Relaxed structures from a DFT study of one Pb atom on free-standing monolayer 1H-TaS2 with one Ta vacancy

They can include metastable forms and reference structures, such as a clean host or a free molecule. Learned potentials proposed many of the starting structures, and made any amorphous part.

A slab (PbS32Ta15), relaxed in rev-vdW-DF2:
48
Lattice="13.3021 0 0 -6.6511 11.52 0 0 0 17" pbc="T T F"
S 6.661 1.915 6.098
S 10.017 1.897 6.119
S 0.012 1.984 6.118
S -1.696 4.84 6.119
S 1.691 4.779 6.106
S 5.025 4.779 6.125
S 8.324 4.793 6.099
S 3.359 7.666 6.106
S 4.94 10.518 6.121
S 1.611 10.568 6.12
S 3.278 1.859 6.191
S -3.342 7.74 6.163
S -0.026 7.695 6.153
S 6.681 7.753 6.192
S -1.722 10.543 6.164
S -5.475 10.843 7.396
Ta -1.555 2.895 7.624
Ta 3.328 5.759 7.647
Ta 3.365 11.419 7.625
Ta 6.617 0.031 7.684
Ta 5.017 2.846 7.688
Ta 1.598 2.904 7.707
Ta 8.309 2.881 7.657
Ta 0.023 5.731 7.671
Ta 6.695 5.752 7.687
Ta 9.935 5.776 7.683
Ta -1.683 8.65 7.744
Ta 1.699 8.633 7.671
Ta 4.935 8.684 7.708
Ta 3.52 0.056 7.856
Ta 8.363 8.446 7.856
S 10.045 1.88 9.167
S -1.681 4.827 9.203
S 1.71 4.837 9.24
S 5.006 4.79 9.219
S 3.317 7.62 9.241
S 0.031 7.662 9.229
S 1.63 10.561 9.203
S 6.694 1.925 9.256
S 3.311 1.962 9.333
S 8.332 4.76 9.254
S 6.608 7.672 9.332
S -3.252 7.596 9.368
S -4.792 10.448 9.356
S -1.552 10.536 9.367
S -0.015 2.298 9.481
S 4.652 10.384 9.483
Pb 13.109 0.111 10.902

A slab (PbS32Ta15), relaxed in rev-vdW-DF2:
48
Lattice="13.3021 0 0 -6.6511 11.52 0 0 0 17" pbc="T T F"
S 6.703 1.918 6.049
S 3.317 1.977 6.008
S 1.692 4.796 6.048
S -3.267 7.63 5.95
S 3.344 7.655 6.047
S 6.599 7.659 6.009
S -1.589 10.533 5.952
S -1.668 4.779 6.109
S 5.015 4.784 6.05
S 8.344 4.755 6.052
S 0.033 7.662 6.078
S 1.678 10.574 6.109
S 0.02 1.923 6.181
S 10.05 1.878 6.243
S 4.995 10.542 6.182
S -4.998 10.567 6.16
Ta 3.498 0.073 7.477
Ta 8.337 8.456 7.478
Ta 6.619 0.025 7.614
Ta 1.613 2.927 7.633
Ta 5.043 2.871 7.612
Ta 0.037 5.72 7.639
Ta 6.683 5.715 7.613
Ta 3.334 5.756 7.6
Ta 9.942 5.778 7.614
Ta -1.676 8.644 7.564
Ta 1.716 8.626 7.639
Ta 4.922 8.659 7.632
Ta -1.511 2.921 7.706
Ta 8.271 2.901 7.665
Ta 3.363 11.37 7.708
S -5.39 10.794 8.222
S 3.312 1.878 9.134
S -3.336 7.737 9.147
S -0.022 7.693 9.145
S 6.68 7.713 9.133
S -1.716 10.539 9.144
S 6.652 1.901 9.219
S 10.039 1.884 9.238
S 1.721 4.841 9.2
S 5.01 4.787 9.174
S 8.333 4.807 9.216
S -1.694 4.897 9.197
S 3.32 7.608 9.201
S 1.562 10.537 9.197
S 0.063 2.332 9.527
S 4.662 10.299 9.527
Pb 11.869 0.827 11.05

A slab (PbS32Ta15), relaxed in rev-vdW-DF2:
48
Lattice="13.3021 0 0 -6.6511 11.52 0 0 0 17" pbc="T T F"
S -3.247 7.633 5.929
S -1.589 10.55 5.914
S 6.699 1.919 6.042
S 3.314 1.983 5.996
S 1.69 4.801 6.032
S 8.317 4.767 6.007
S 0.037 7.664 6.04
S 6.593 7.656 5.959
S 4.895 10.475 5.976
S -1.651 4.816 6.111
S 4.996 4.805 6.063
S 3.339 7.643 6.056
S -4.986 10.552 6.085
S 1.674 10.575 6.079
S 0.015 1.918 6.173
S 10.038 1.88 6.164
Ta 3.488 0.054 7.443
Ta 8.322 8.444 7.42
Ta -1.655 8.665 7.533
Ta -1.583 2.903 7.627
Ta 1.638 2.946 7.618
Ta 5.034 2.889 7.6
Ta 8.301 2.929 7.626
Ta 6.707 5.743 7.597
Ta 0.076 5.767 7.615
Ta 3.301 5.759 7.629
Ta 9.892 5.772 7.578
Ta 1.706 8.643 7.608
Ta 4.929 8.717 7.597
Ta -0.025 11.514 7.587
Ta 3.441 11.357 7.666
S -5.413 10.777 8.139
S 3.305 1.874 9.108
S -3.332 7.748 9.092
S -0.024 7.708 9.134
S 6.683 7.741 9.108
S -1.721 10.555 9.123
S 6.671 1.906 9.173
S 10.002 1.901 9.183
S 1.688 4.812 9.227
S 5.014 4.803 9.164
S 8.312 4.817 9.209
S -1.679 4.92 9.167
S 3.336 7.654 9.177
S 1.61 10.563 9.157
S 0.003 1.975 9.315
S 4.81 10.431 9.364
Pb -1.614 3.007 11.086

A slab (PbS32Ta15), relaxed in rev-vdW-DF2:
48
Lattice="13.3021 0 0 -6.6511 11.52 0 0 0 17" pbc="T T F"
S 4.813 10.396 5.889
S 6.656 1.864 6.106
S 9.991 1.89 6.057
S -0.022 1.953 6.131
S 5.026 4.75 6.118
S -1.691 4.829 6.095
S 1.677 4.753 6.109
S 8.325 4.77 6.077
S 3.341 7.615 6.092
S -0.029 7.663 6.114
S -1.729 10.511 6.133
S 1.605 10.534 6.079
S 3.283 1.804 6.215
S -3.321 7.683 6.172
S 6.711 7.69 6.167
S -5.494 10.75 7.27
Ta -1.627 2.883 7.577
Ta 8.313 2.874 7.638
Ta -0.001 5.737 7.642
Ta 3.348 5.725 7.642
Ta 1.672 8.613 7.633
Ta 4.974 8.689 7.642
Ta 3.431 11.391 7.554
Ta 5.037 2.846 7.688
Ta 1.655 2.883 7.671
Ta 6.713 5.697 7.686
Ta 9.927 5.709 7.692
Ta -1.674 8.627 7.729
Ta -0.023 11.459 7.669
Ta 8.368 8.413 7.849
Ta -3.157 11.44 7.83
S 10.037 1.847 9.124
S 0.025 1.854 9.217
S 6.71 1.87 9.227
S -1.642 4.75 9.211
S 5.018 4.773 9.231
S 1.68 4.867 9.239
S 0.039 7.637 9.217
S 3.354 7.644 9.187
S 1.705 10.539 9.166
S 4.922 10.493 9.221
S 3.345 1.902 9.304
S 8.332 4.721 9.27
S 6.61 7.635 9.3
S -4.925 10.457 9.275
S -3.228 7.566 9.35
S -1.562 10.502 9.367
Pb 1.465 2.919 11.111

A slab (PbS32Ta15), relaxed in rev-vdW-DF2:
48
Lattice="13.3021 0 0 -6.6511 11.52 0 0 0 17" pbc="T T F"
S 6.643 1.923 6.178
S -1.688 4.791 6.192
S 1.683 4.789 6.187
S 4.989 4.799 6.172
S 8.308 4.805 6.179
S -3.348 7.671 6.192
S -0.001 7.679 6.237
S 3.343 7.665 6.185
S -1.669 10.584 6.192
S 1.655 10.586 6.189
S 0.002 1.899 6.297
S 3.281 1.895 6.26
S 10.005 1.905 6.255
S 6.651 7.728 6.257
S -5.002 10.565 6.286
S 4.996 10.563 6.279
Ta 6.646 0.002 7.735
Ta 3.333 5.755 7.736
Ta 9.972 5.762 7.737
Ta -1.562 2.886 7.773
Ta 1.579 2.901 7.785
Ta 5 2.905 7.754
Ta 8.278 2.9 7.751
Ta 0.006 5.69 7.753
Ta 6.636 5.737 7.753
Ta -4.934 8.719 7.78
Ta -1.719 8.672 7.754
Ta 1.727 8.672 7.75
Ta 4.928 8.705 7.778
Ta -3.368 11.433 7.782
Ta 3.37 11.429 7.768
S 3.29 1.901 9.309
S 6.646 1.913 9.318
S 10.001 1.905 9.293
S 4.98 4.806 9.328
S 8.318 4.807 9.318
S -1.699 4.854 9.313
S 1.7 4.857 9.322
S -3.3 7.625 9.318
S 3.297 7.622 9.318
S 0.003 7.679 9.257
S 6.648 7.721 9.304
S -1.601 10.565 9.318
S 1.599 10.566 9.31
S -0.004 2.357 9.621
S -4.618 10.346 9.621
S 4.613 10.349 9.611
Pb -0.004 0.005 10.828

A slab (PbS32Ta15), relaxed in rev-vdW-DF2:
48
Lattice="13.3021 0 0 -6.6511 11.52 0 0 0 17" pbc="T T F"
S 3.3 1.905 6.94
S 6.65 1.905 6.906
S 9.995 1.91 6.94
S -0.005 2.148 6.884
S -1.665 4.844 6.887
S 4.984 4.802 6.905
S 8.327 4.809 6.906
S 1.654 4.854 6.903
S -3.284 7.665 6.894
S 0.005 7.677 6.885
S 3.274 7.66 6.903
S 6.652 7.709 6.94
S -4.8 10.451 6.878
S -1.63 10.531 6.894
S 1.623 10.54 6.887
S 4.789 10.45 6.884
Ta 5.032 2.901 8.476
Ta 8.264 2.908 8.476
Ta -1.698 2.997 8.481
Ta 1.692 2.984 8.48
Ta 6.655 5.712 8.476
Ta -3.299 5.778 8.476
Ta -0.027 5.812 8.476
Ta 3.326 5.76 8.476
Ta -4.903 8.568 8.481
Ta -1.615 8.612 8.476
Ta 1.604 8.636 8.476
Ta 4.913 8.562 8.48
Ta -3.221 11.482 8.481
Ta -0.003 11.488 8.476
Ta 3.207 11.492 8.481
Pb 13.299 0.002 8.553
S 3.302 1.906 10.02
S 6.65 1.904 10.046
S 9.992 1.911 10.021
S 4.984 4.802 10.048
S 8.327 4.809 10.046
S 6.652 7.707 10.02
S -0.004 2.188 10.115
S -1.666 4.851 10.068
S 1.654 4.86 10.051
S -3.279 7.661 10.061
S 0.005 7.677 10.067
S 3.27 7.657 10.051
S -4.765 10.431 10.122
S 4.754 10.43 10.115
S -1.623 10.528 10.061
S 1.617 10.537 10.067
